Relaxed structures from a DFT study of interstitial H in amorphous In-Ga-Zn oxide (In:Ga:Zn = 4:1:1)

They can include metastable forms and reference structures, such as a clean host or a free molecule. Learned potentials proposed many of the starting structures, and made any amorphous part.

A periodic cell (Ga12HIn48O102Zn12, charge +1), relaxed in HSE06:
175
Lattice="13.1745 0 0 0 13.1745 0 0 0 13.1745" pbc="T T T"
In 10.366 3.786 0.218
O 7.112 9.375 0.206
Ga 3.05 0.166 0.332
In 7.902 0.212 0.259
In 5.71 10.95 0.313
O 1.337 12.761 0.427
Ga 11.011 7.226 0.521
Zn 3.65 8.67 0.544
O 7.67 6.332 0.637
O 1.563 3.611 0.925
O 4.891 7.113 0.912
O 12.769 7.35 0.882
O 6.456 1.795 1.007
Ga 6.614 7.816 0.973
Ga 10.83 10.831 0.991
In 0.664 5.588 1.141
O 3.737 1.661 1.153
O 12.707 10.449 1.228
O 2.174 9.896 1.269
O 4.179 12.212 1.295
O 4.298 4.463 1.445
O 9.133 1.528 1.472
Zn 13.123 2.649 1.47
O 11.348 12.536 1.505
O 7.021 12.224 1.763
O 12.214 4.434 1.891
O 4.83 9.685 1.929
Ga 3.062 3.162 1.952
O 9.419 4.25 1.988
O 1.93 7 1.993
Zn 5.49 0.415 2.11
O 10.123 7.368 2.121
In 0.182 12.588 2.146
In 7.752 2.95 2.163
In 0.519 8.784 2.185
O 9.787 10.281 2.439
Ga 3.351 10.914 2.431
In 8.529 6.201 2.594
In 10.636 0.88 2.686
O 12.707 1.316 2.739
In 5.269 5.738 2.799
O 6.798 7.583 2.83
Zn 8.309 11.462 3.034
O 1.956 12.139 3.224
O 7.109 4.803 3.27
Ga 10.359 8.773 3.323
O 2.382 2.432 3.492
In 10.985 4.268 3.523
O 12.152 8.739 3.648
Ga 2.413 7.168 3.752
O 4.848 0.746 3.926
In 5.538 9.037 3.85
O 7.17 2.245 4.034
O 4.261 7.127 4.019
O 1.726 8.847 4.047
O 4.594 4.096 4.131
O 9.539 12.818 4.097
O 4.136 10.788 4.202
O 10.298 2.39 4.264
O 6.986 10.763 4.357
In 2.761 0.437 4.451
Ga 5.387 2.474 4.542
O 9.616 5.53 4.471
O 2.03 5.601 4.617
O 9.299 8.437 4.756
In 1.559 3.584 4.991
O 12.638 3.89 4.971
Zn 2.487 10.213 5.207
In 8.61 1.287 5.252
In 7.861 4.658 5.323
In 5.667 12.127 5.33
O 12.514 0.269 5.543
Zn 12.591 8.624 5.48
In 3.949 5.508 5.644
O 6.303 8.347 5.735
In 10.878 12.139 5.658
O 1.763 1.546 5.94
In 11.639 2.198 5.948
H 6.226 6.736 5.879
In 8.016 9.621 5.897
O 6.062 5.743 6.02
Zn 9.721 7.078 6.148
O 7.106 0.247 6.323
Zn 12.172 5.295 6.284
O 11.74 10.348 6.31
O 1.531 11.721 6.348
O 4.037 13.002 6.272
O 5.164 2.533 6.351
O 8.185 2.989 6.52
O 11.664 7.127 6.509
O 10.125 0.751 6.708
O 2.791 3.984 6.723
O 9.23 11.193 6.669
O 3.663 9.78 6.797
O 0.888 8.602 6.884
Ga 0.611 0.297 7.003
O 8.527 5.737 7.081
O 3.434 6.955 7.103
In 3.378 1.982 7.348
O 11.172 3.916 7.308
O 6.547 10.752 7.29
O 9.103 8.557 7.543
In 5.479 8.935 7.562
In 0.272 10.525 7.588
In 6.6 2.023 7.72
O 0.349 5.416 7.728
In 3.229 11.747 7.715
O 12.722 1.798 7.81
Ga 2.608 8.524 7.884
In 7.921 12.245 7.926
Zn 6.48 5.528 7.986
In 9.282 4.131 8.229
In 10.349 10.135 8.204
O 2.114 0.485 8.339
In 2.496 5.43 8.324
In 12.902 7.39 8.302
O 12.694 12.379 8.298
In 10.925 0.765 8.65
In 12.989 3.659 8.714
O 6.541 7.38 8.696
O 2.039 10.224 8.802
O 7.037 3.796 8.903
O 12.182 9.38 8.897
O 4.55 5.295 9.013
O 4.602 1.934 9.056
O 7.151 0.547 9.155
O 9.608 2.324 9.223
O 1.752 7.302 9.17
O 9.788 12.095 9.179
In 8.619 7.564 9.284
O 4.246 8.79 9.301
O 1.772 3.888 9.555
O 4.172 12.077 9.606
O 9.436 5.661 9.841
In 5.228 3.683 10.166
In 5.025 7.044 10.183
O 9.758 9.339 10.192
Zn 13.069 12.139 10.185
In 2.42 0.516 10.368
O 12.353 7.037 10.361
In 3.284 10.351 10.514
In 5.573 0.194 10.553
O 11.768 0.563 10.588
O 12.043 3.702 10.552
In 8.255 2.221 10.742
Zn 11.211 5.518 10.801
In 11.853 9.065 11.006
O 1.646 11.834 11.018
In 1.366 7.192 11.216
O 7.859 7.657 11.222
O 6.233 2.144 11.287
In 10.261 12.289 11.276
O 1.044 1.813 11.37
Ga 12.369 2.076 11.429
O 5.997 5.477 11.386
O 12.047 11.137 11.508
O 3.465 6.98 11.639
In 1.83 3.697 11.655
O 0.785 9.087 11.666
O 9.058 0.678 11.815
O 3.816 0.632 11.869
O 3.898 3.679 11.887
In 8.123 5.692 11.863
O 8.693 3.718 12.145
In 8.758 9.328 12.114
O 6.478 12.354 12.141
O 1.033 5.477 12.255
O 4.151 9.986 12.308
O 10.504 5.786 12.65
In 4.406 5.53 12.816
O 10.68 8.816 12.828
In 0.891 10.825 12.79
Zn 5.018 2.261 12.885
O 9.461 11.229 12.887
O 11.843 2.418 13.124

A periodic cell (Ga12HIn48O102Zn12, charge +1), relaxed in r2SCAN:
175
Lattice="13.1745 0 0 0 13.1745 0 0 0 13.1745" pbc="T T T"
O 7.011 9.452 0.077
In 7.777 0.334 0.2
In 10.223 3.71 0.275
Zn 3.632 8.694 0.336
In 5.662 11.063 0.332
Ga 2.901 0.207 0.487
Ga 10.946 7.158 0.508
O 1.2 12.741 0.453
O 7.786 6.561 0.596
O 12.754 7.221 0.725
O 1.399 3.425 0.799
O 4.879 7.153 0.866
Ga 6.588 7.916 0.912
Ga 10.72 10.701 0.868
O 6.266 1.793 1.119
In 0.538 5.404 1.235
O 12.623 10.365 1.174
O 9.016 1.684 1.345
Zn 12.977 2.506 1.311
O 2.102 9.716 1.273
O 3.526 1.663 1.447
O 4.068 12.232 1.38
O 11.217 12.459 1.399
O 3.836 4.712 1.567
O 7.004 12.269 1.749
O 11.974 4.262 1.772
O 4.784 9.749 1.872
O 9.201 4.335 2.005
In 0.433 8.639 2.145
In 0.026 12.35 2.131
Zn 5.381 0.355 2.199
In 7.566 3.027 2.2
Ga 2.888 3.207 2.191
O 10.201 7.234 2.188
O 9.681 10.194 2.346
O 1.536 6.738 2.426
Ga 3.228 10.837 2.388
In 10.461 0.817 2.524
In 5.111 5.936 2.633
In 8.413 6.288 2.643
O 12.646 1.187 2.683
O 6.781 7.735 2.779
Zn 8.305 11.466 2.983
O 6.811 4.911 3.21
O 1.806 11.989 3.164
Ga 10.313 8.74 3.29
O 1.495 3.239 3.466
In 10.791 4.268 3.534
O 12.099 8.798 3.607
In 5.559 9.238 3.745
O 4.206 7.441 3.813
O 4.152 3.32 3.851
O 10.309 2.285 4.034
Ga 2.315 7.128 3.991
O 9.526 12.766 4.04
O 4.89 0.43 4.074
O 7.164 2.39 4.164
O 1.546 8.773 4.198
O 3.967 10.836 4.225
O 6.999 10.759 4.332
In 13.119 2.079 4.533
O 9.393 5.524 4.505
Ga 5.362 2.176 4.61
O 9.207 8.333 4.676
In 2.789 12.889 4.777
O 12.401 4.021 4.869
In 8.823 1.393 5.239
In 2.562 3.807 5.151
O 2.675 5.863 5.239
Zn 2.49 9.969 5.337
In 7.676 4.649 5.354
Zn 12.698 8.648 5.409
O 12.566 0.278 5.511
In 5.816 12.115 5.493
In 10.886 12.142 5.622
O 1.807 1.407 5.681
O 6.075 8.43 5.73
In 4.673 6.741 5.76
In 7.998 9.547 5.863
O 5.849 5.15 6.147
Zn 9.744 7.001 6.096
O 7.21 0.354 6.246
Zn 12.372 5.351 6.182
O 11.813 10.354 6.219
O 1.66 11.644 6.239
O 5.136 2.428 6.424
O 11.714 7.153 6.435
O 4.162 12.972 6.499
O 8.349 3.045 6.56
O 9.264 11.073 6.573
O 9.919 0.472 6.836
O 0.983 8.652 6.912
O 3.704 9.838 6.908
Ga 0.523 0.493 7.064
H 11.302 3.394 7.058
O 2.539 3.668 7.191
O 8.46 5.809 7.165
O 6.616 10.865 7.235
In 3.434 1.802 7.469
O 11.234 4.236 7.535
O 3.689 7.215 7.453
O 9.089 8.515 7.459
In 0.259 10.576 7.541
In 6.768 2.072 7.628
O 0.493 5.503 7.642
In 5.528 9.117 7.73
O 12.742 1.977 7.809
In 3.192 11.737 7.825
In 8.166 12.402 7.824
Zn 6.293 5.461 8.02
Ga 2.623 8.64 8.069
In 10.329 10.075 8.174
O 12.683 12.44 8.222
O 2.018 0.439 8.304
In 9.22 4.219 8.297
In 2.646 5.506 8.299
In 12.945 7.403 8.288
In 11.001 0.908 8.529
O 6.477 7.39 8.59
In 0.055 3.764 8.763
O 12.184 9.373 8.863
O 1.974 10.287 8.874
O 6.986 3.732 8.99
O 7.13 0.61 9.108
O 9.623 2.38 9.195
O 4.59 5.346 9.179
O 1.773 7.365 9.213
In 8.546 7.467 9.158
O 9.806 11.991 9.17
O 4.219 1.872 9.442
O 4.368 8.997 9.5
O 4.112 12.169 9.692
O 1.725 4.388 9.867
O 9.371 5.665 9.928
O 9.748 9.137 10.142
Zn 13.057 12.216 10.146
In 5.171 3.692 10.327
In 2.511 0.622 10.394
O 12.398 6.983 10.396
In 5.229 7.202 10.358
O 11.719 0.57 10.498
In 5.551 0.27 10.56
O 12.083 3.764 10.55
In 3.217 10.443 10.606
In 8.2 2.248 10.681
Zn 11.175 5.502 10.817
In 11.832 9.031 10.991
O 1.6 11.945 11.014
O 7.565 7.663 11.076
O 0.972 1.852 11.203
In 1.383 7.169 11.244
In 10.226 12.316 11.235
Ga 12.292 2.094 11.346
O 6.209 2.138 11.393
O 12.027 11.131 11.451
O 5.879 5.477 11.558
O 0.773 9.098 11.62
O 3.536 7.379 11.727
O 9.015 0.705 11.771
In 1.776 3.658 11.817
In 8.038 5.704 11.88
O 3.857 3.644 12.042
In 8.664 9.277 11.998
O 3.758 0.677 12.084
O 8.585 3.714 12.144
O 6.447 12.406 12.119
O 4.022 10.249 12.421
O 1.655 5.633 12.584
O 10.418 5.736 12.633
In 0.814 10.837 12.728
In 4.022 5.619 12.817
O 10.597 8.788 12.844
O 9.39 11.167 12.763
Zn 4.846 2.215 13.003
O 11.677 2.272 13.042

A periodic cell (Ga12HIn48O102Zn12, charge +1), relaxed in HSE06:
175
Lattice="13.1745 0 0 0 13.1745 0 0 0 13.1745" pbc="T T T"
O 7.037 9.445 0.082
In 7.769 0.317 0.205
In 10.239 3.759 0.258
In 5.672 11.046 0.325
Zn 3.637 8.705 0.357
O 1.22 12.724 0.449
Ga 2.916 0.204 0.476
Ga 10.95 7.176 0.51
O 7.726 6.494 0.598
O 1.4 3.46 0.808
O 12.744 7.232 0.764
O 4.883 7.16 0.857
Ga 6.598 7.909 0.905
Ga 10.741 10.728 0.894
O 6.271 1.781 1.113
In 0.539 5.426 1.226
O 12.638 10.385 1.177
Zn 12.967 2.546 1.325
O 2.111 9.718 1.294
O 9 1.616 1.365
O 3.516 1.675 1.417
O 4.074 12.226 1.367
O 11.248 12.469 1.444
O 3.859 4.723 1.57
O 7.009 12.244 1.741
O 11.975 4.3 1.785
O 4.806 9.756 1.873
O 9.201 4.293 1.985
In 0.054 12.382 2.127
Zn 5.398 0.328 2.2
In 7.587 2.976 2.214
Ga 2.897 3.214 2.181
O 10.136 7.267 2.153
In 0.436 8.65 2.153
O 1.559 6.752 2.396
O 9.698 10.209 2.357
Ga 3.236 10.841 2.389
In 10.463 0.812 2.549
In 5.147 5.943 2.619
In 8.408 6.239 2.609
O 12.651 1.21 2.694
O 6.788 7.719 2.771
Zn 8.307 11.465 3.002
O 6.818 4.886 3.214
O 1.817 12.016 3.166
Ga 10.298 8.736 3.289
O 1.528 3.236 3.484
In 10.787 4.243 3.536
O 12.087 8.764 3.591
In 5.569 9.23 3.741
O 4.17 3.285 3.84
O 4.231 7.428 3.808
O 10.248 2.289 4.016
Ga 2.335 7.128 3.959
O 4.891 0.395 4.077
O 7.155 2.325 4.145
O 9.541 12.763 4.067
O 1.536 8.747 4.212
O 3.952 10.798 4.213
O 6.991 10.754 4.353
In 13.172 2.077 4.537
O 9.392 5.517 4.464
Ga 5.366 2.14 4.609
O 9.226 8.367 4.71
In 2.792 12.866 4.796
O 12.381 3.984 4.875
In 2.621 3.825 5.131
In 8.814 1.387 5.248
O 2.69 5.869 5.208
Zn 2.491 9.951 5.345
In 7.685 4.681 5.358
Zn 12.687 8.654 5.402
O 12.56 0.308 5.531
In 5.827 12.113 5.513
In 10.892 12.157 5.647
O 1.813 1.381 5.694
O 6.067 8.441 5.741
In 4.662 6.758 5.765
In 8 9.556 5.885
O 5.853 5.181 6.129
Zn 9.75 7.022 6.109
Zn 12.368 5.328 6.188
O 11.829 10.378 6.206
O 1.667 11.62 6.243
O 7.219 0.342 6.258
O 5.138 2.386 6.423
O 11.725 7.143 6.437
O 8.323 3.051 6.539
O 4.161 12.939 6.497
O 9.272 11.074 6.602
O 9.919 0.48 6.85
O 0.979 8.658 6.934
O 3.705 9.828 6.928
Ga 0.514 0.509 7.081
H 11.288 3.389 7.059
O 8.468 5.802 7.129
O 2.58 3.675 7.153
O 6.627 10.854 7.248
In 3.429 1.804 7.468
O 11.214 4.225 7.537
O 3.663 7.195 7.454
O 9.076 8.523 7.492
In 0.257 10.576 7.541
In 6.773 2.073 7.625
O 0.478 5.49 7.659
In 5.529 9.12 7.737
In 3.18 11.73 7.826
In 8.169 12.406 7.834
O 12.737 1.976 7.852
Zn 6.281 5.464 8.01
Ga 2.622 8.637 8.085
In 10.319 10.084 8.194
O 12.695 12.44 8.224
O 2.026 0.442 8.305
In 9.198 4.228 8.285
In 2.622 5.486 8.294
In 12.947 7.407 8.28
In 10.986 0.929 8.541
O 6.471 7.393 8.622
In 0.025 3.77 8.782
O 12.172 9.38 8.85
O 1.978 10.289 8.888
O 6.96 3.741 8.963
O 7.107 0.604 9.092
O 9.58 2.385 9.178
O 4.563 5.332 9.167
O 1.766 7.35 9.218
In 8.541 7.495 9.194
O 9.801 12.005 9.178
O 4.2 1.876 9.441
O 4.352 8.988 9.492
O 4.122 12.173 9.679
O 1.729 4.327 9.842
O 9.359 5.675 9.896
Zn 13.058 12.231 10.144
O 9.752 9.178 10.151
In 5.159 3.689 10.311
In 5.148 7.167 10.313
In 2.508 0.636 10.391
O 12.386 7.003 10.372
O 11.705 0.592 10.501
O 12.062 3.767 10.548
In 5.552 0.276 10.556
In 3.243 10.47 10.601
In 8.206 2.249 10.697
Zn 11.157 5.525 10.801
In 11.829 9.045 10.977
O 1.61 11.953 11.012
O 7.641 7.664 11.112
O 0.975 1.861 11.232
In 1.371 7.188 11.241
In 10.227 12.322 11.232
Ga 12.295 2.107 11.354
O 6.209 2.151 11.365
O 12.031 11.145 11.439
O 5.865 5.5 11.523
O 0.741 9.093 11.645
O 3.516 7.346 11.719
O 8.984 0.683 11.762
In 1.784 3.669 11.816
In 8.011 5.704 11.867
O 3.861 3.664 12.037
In 8.697 9.286 12.018
O 3.757 0.679 12.067
O 8.612 3.736 12.116
O 6.425 12.414 12.126
O 4.048 10.224 12.402
O 1.61 5.633 12.552
O 10.435 5.755 12.631
In 0.791 10.847 12.714
In 4.032 5.623 12.821
O 10.619 8.789 12.827
O 9.43 11.173 12.77
Zn 4.848 2.214 12.998
O 11.674 2.316 13.043

A periodic cell (Ga12HIn48O102Zn12, charge +1), relaxed in r2SCAN:
175
Lattice="13.1745 0 0 0 13.1745 0 0 0 13.1745" pbc="T T T"
O 6.933 9.384 0.102
In 7.741 0.295 0.239
In 10.248 3.793 0.272
In 5.638 11.024 0.336
Ga 2.904 0.137 0.448
Zn 3.623 8.649 0.361
O 1.185 12.734 0.445
Ga 10.941 7.172 0.507
O 7.853 6.647 0.571
O 1.254 3.424 0.718
O 12.753 7.277 0.7
Ga 10.706 10.703 0.863
O 4.881 6.985 1.035
Ga 6.527 7.859 1.011
O 6.231 1.804 1.145
In 0.548 5.479 1.185
O 2.087 9.792 1.187
O 12.605 10.371 1.177
O 3.486 1.616 1.401
O 8.946 1.597 1.427
Zn 12.871 2.526 1.368
O 4.069 12.194 1.389
O 11.209 12.467 1.379
O 3.677 4.585 1.497
O 12.014 4.33 1.818
O 6.959 12.226 1.78
O 4.704 9.661 1.902
Ga 2.662 3.12 1.969
O 9.249 4.325 2.031
In 0.484 8.68 2.107
In 0.019 12.355 2.127
Zn 5.346 0.359 2.214
In 7.592 3.025 2.194
O 1.721 6.847 2.202
O 10.24 7.223 2.208
O 9.725 10.203 2.381
Ga 3.196 10.815 2.415
In 10.459 0.806 2.544
In 8.422 6.308 2.63
O 12.632 1.173 2.724
In 4.949 5.561 2.766
O 6.913 7.871 2.837
Zn 8.325 11.468 2.989
O 6.86 4.926 3.142
O 1.805 11.993 3.174
Ga 10.382 8.738 3.288
O 1.572 3.024 3.454
In 10.824 4.292 3.589
O 12.183 8.749 3.617
In 5.605 9.272 3.737
O 4.333 3.667 3.944
Ga 2.32 7.148 3.905
O 4.21 7.107 3.995
O 1.787 8.886 3.998
O 4.859 0.589 4.077
O 10.338 2.291 4.057
O 9.539 12.768 4.076
O 7.211 2.498 4.224
O 4.05 10.906 4.234
O 7.031 10.804 4.355
O 9.391 5.545 4.511
In 13.071 2.073 4.596
Ga 5.388 2.312 4.64
O 9.332 8.371 4.725
In 2.753 12.918 4.794
In 2.559 3.914 5.034
O 12.392 4.01 4.961
O 1.71 5.809 4.954
In 8.858 1.41 5.274
Zn 2.54 9.975 5.337
In 7.736 4.599 5.357
Zn 12.601 8.654 5.463
In 5.809 12.18 5.455
O 12.556 0.265 5.561
O 1.764 1.395 5.749
O 6.136 8.573 5.743
In 10.888 12.145 5.662
Zn 13.115 5.597 5.773
In 8.074 9.583 5.844
In 4.979 6.868 5.916
Zn 9.8 6.972 6.087
O 7.227 0.374 6.245
O 5.923 5.12 6.17
O 11.807 10.348 6.231
O 1.686 11.59 6.23
O 11.792 7.014 6.379
O 5.158 2.419 6.457
O 4.147 12.975 6.488
O 8.389 3.038 6.636
O 9.284 11.087 6.621
O 9.91 0.473 6.89
O 0.953 8.64 6.865
O 3.746 9.786 6.912
O 2.685 3.733 7.039
Ga 0.492 0.525 7.122
O 8.511 5.815 7.198
O 3.435 7.076 7.167
O 6.636 10.955 7.264
In 3.403 1.825 7.437
H 11.355 5.327 7.462
O 9.1 8.512 7.465
In 0.26 10.564 7.548
O 0.549 5.483 7.632
In 6.767 2.058 7.657
In 5.594 9.273 7.818
In 3.188 11.726 7.816
In 8.177 12.428 7.847
O 12.705 1.992 7.865
Ga 2.639 8.582 8.016
Zn 6.288 5.392 8.07
O 11.222 4.742 8.223
In 10.306 10.071 8.236
O 12.678 12.429 8.242
O 2.018 0.431 8.313
In 2.64 5.448 8.29
In 12.95 7.359 8.284
In 9.184 4.214 8.369
O 6.407 7.396 8.481
In 10.982 0.952 8.57
In 13.113 3.806 8.768
O 1.983 10.243 8.841
O 12.169 9.339 8.856
O 6.962 3.723 9.026
O 7.141 0.618 9.141
In 8.492 7.442 9.127
O 4.581 5.379 9.192
O 1.804 7.336 9.21
O 9.782 11.972 9.214
O 9.645 2.419 9.307
O 4.21 1.853 9.417
O 4.315 8.919 9.459
O 1.772 4.165 9.733
O 4.133 12.107 9.673
O 9.223 5.671 10.047
O 9.706 9.088 10.173
Zn 13.027 12.215 10.167
In 5.11 3.672 10.33
In 2.494 0.622 10.388
O 12.403 6.978 10.388
In 5.252 7.211 10.389
O 11.69 0.564 10.536
In 5.54 0.242 10.566
In 3.184 10.411 10.599
O 12.207 3.779 10.725
Zn 11.143 5.495 10.749
In 8.18 2.256 10.761
O 7.422 7.693 11.009
In 11.801 9.01 10.991
O 1.592 11.927 10.995
In 1.394 7.216 11.244
O 0.96 1.763 11.308
In 10.191 12.307 11.271
O 6.169 2.129 11.401
Ga 12.286 2.056 11.43
O 11.994 11.115 11.46
O 5.84 5.447 11.582
O 0.764 9.125 11.579
In 1.69 3.656 11.731
O 8.982 0.691 11.816
O 3.555 7.395 11.804
In 7.978 5.708 11.889
O 3.788 3.62 12.023
In 8.598 9.235 12.032
O 3.77 0.622 12.058
O 6.431 12.38 12.134
O 8.531 3.716 12.244
O 4.046 10.191 12.39
O 1.625 5.616 12.499
O 10.457 5.753 12.616
In 0.796 10.838 12.724
In 3.999 5.595 12.835
O 10.563 8.793 12.848
O 9.338 11.143 12.786
Zn 4.823 2.204 12.994
O 11.585 2.237 13.106

A periodic cell (Ga12HIn48O102Zn12, charge +1), relaxed in HSE06:
175
Lattice="13.1745 0 0 0 13.1745 0 0 0 13.1745" pbc="T T T"
O 6.94 9.377 0.085
In 7.734 0.275 0.246
In 10.262 3.836 0.25
In 5.642 11.012 0.321
Ga 2.92 0.134 0.433
Zn 3.625 8.652 0.364
O 1.211 12.706 0.437
Ga 10.933 7.186 0.513
O 7.834 6.628 0.555
O 1.243 3.45 0.718
O 12.733 7.284 0.735
Ga 10.72 10.718 0.878
O 4.888 6.977 1.031
Ga 6.529 7.858 1.007
O 6.239 1.796 1.144
In 0.535 5.496 1.169
O 2.094 9.776 1.228
O 12.621 10.385 1.169
O 3.475 1.627 1.366
Zn 12.851 2.552 1.366
O 4.081 12.197 1.377
O 11.232 12.467 1.424
O 8.922 1.521 1.47
O 3.682 4.585 1.494
O 12.008 4.354 1.821
O 6.963 12.2 1.771
Ga 2.654 3.124 1.948
O 4.738 9.667 1.884
O 9.248 4.287 2.005
In 0.47 8.681 2.122
In 0.043 12.373 2.113
Zn 5.37 0.339 2.218
In 7.611 2.983 2.216
O 1.695 6.842 2.207
O 10.183 7.24 2.188
O 9.725 10.21 2.378
Ga 3.212 10.826 2.4
In 10.462 0.793 2.574
In 8.406 6.266 2.595
O 12.634 1.187 2.723
In 4.957 5.544 2.759
O 6.911 7.862 2.83
Zn 8.334 11.477 3.004
O 6.859 4.899 3.108
O 1.816 12.019 3.171
Ga 10.35 8.733 3.287
O 1.618 2.998 3.465
In 10.815 4.267 3.58
O 12.148 8.733 3.593
In 5.638 9.295 3.718
Ga 2.29 7.111 3.908
O 10.289 2.293 4.044
O 4.361 3.663 3.963
O 4.176 7.053 3.987
O 4.889 0.57 4.084
O 1.687 8.817 4.082
O 9.56 12.765 4.112
O 7.218 2.489 4.239
O 4.025 10.847 4.199
O 7.029 10.819 4.377
O 9.384 5.53 4.468
In 13.124 2.066 4.583
Ga 5.403 2.299 4.651
O 9.327 8.397 4.75
In 2.751 12.897 4.809
O 12.389 3.975 4.933
In 2.596 3.917 5.027
O 1.696 5.769 4.955
In 8.868 1.409 5.296
Zn 2.548 9.954 5.325
In 7.759 4.615 5.377
Zn 12.636 8.667 5.431
In 5.836 12.197 5.48
O 12.552 0.305 5.583
O 6.125 8.58 5.726
In 10.907 12.154 5.692
O 1.778 1.377 5.759
Zn 13.099 5.558 5.781
In 4.965 6.883 5.89
In 8.074 9.596 5.871
O 5.943 5.16 6.149
Zn 9.816 6.988 6.083
O 11.854 10.375 6.192
O 1.698 11.569 6.227
O 7.252 0.368 6.264
O 11.808 7.018 6.377
O 5.169 2.378 6.47
O 4.151 12.936 6.471
O 8.386 3.04 6.64
O 9.308 11.083 6.648
O 9.921 0.474 6.917
O 0.952 8.644 6.904
O 3.748 9.778 6.923
O 2.713 3.737 7.028
Ga 0.49 0.544 7.138
O 8.549 5.809 7.161
O 3.449 7.073 7.176
O 6.657 10.931 7.27
In 3.406 1.831 7.444
H 11.336 5.345 7.497
O 9.08 8.526 7.494
In 0.26 10.567 7.548
O 0.539 5.482 7.643
In 6.786 2.061 7.666
In 5.591 9.263 7.81
In 3.18 11.72 7.809
O 12.718 2.002 7.913
In 8.186 12.423 7.862
Ga 2.634 8.582 8.015
Zn 6.24 5.394 8.06
O 11.205 4.729 8.227
O 12.696 12.432 8.242
O 2.033 0.435 8.309
In 2.629 5.446 8.283
In 12.953 7.373 8.272
In 10.286 10.07 8.272
In 9.164 4.232 8.374
O 6.406 7.393 8.484
In 10.98 1.001 8.577
In 13.102 3.827 8.789
O 12.152 9.358 8.849
O 1.998 10.246 8.85
O 6.937 3.739 9.002
O 7.122 0.607 9.129
In 8.475 7.46 9.143
O 4.558 5.379 9.199
O 1.811 7.333 9.209
O 9.754 11.949 9.239
O 9.598 2.425 9.296
O 4.188 1.866 9.425
O 4.346 8.932 9.471
O 1.759 4.178 9.735
O 4.148 12.119 9.651
O 9.201 5.691 10.036
O 9.702 9.084 10.189
Zn 13.022 12.217 10.166
In 5.103 3.676 10.322
In 2.487 0.629 10.384
O 12.397 6.996 10.354
In 5.245 7.212 10.384
O 11.673 0.582 10.531
In 5.538 0.253 10.561
In 3.226 10.442 10.583
O 12.181 3.78 10.715
Zn 11.136 5.518 10.734
In 8.187 2.253 10.785
O 7.419 7.7 11.012
In 11.798 9.014 10.987
O 1.6 11.928 10.989
In 1.401 7.224 11.229
O 0.963 1.786 11.306
In 10.191 12.309 11.269
O 6.171 2.143 11.377
Ga 12.288 2.068 11.428
O 11.992 11.121 11.448
O 5.832 5.457 11.566
O 0.725 9.1 11.614
In 1.704 3.669 11.729
O 8.96 0.673 11.819
O 3.554 7.383 11.804
In 7.954 5.712 11.872
O 3.767 0.624 12.037
O 3.793 3.64 12.02
In 8.612 9.235 12.041
O 6.407 12.393 12.139
O 8.558 3.739 12.213
O 4.027 10.201 12.39
O 1.598 5.626 12.482
O 10.479 5.771 12.609
In 0.797 10.828 12.713
In 4.009 5.6 12.837
O 10.566 8.791 12.836
O 9.368 11.141 12.785
Zn 4.828 2.203 12.99
O 11.575 2.271 13.094
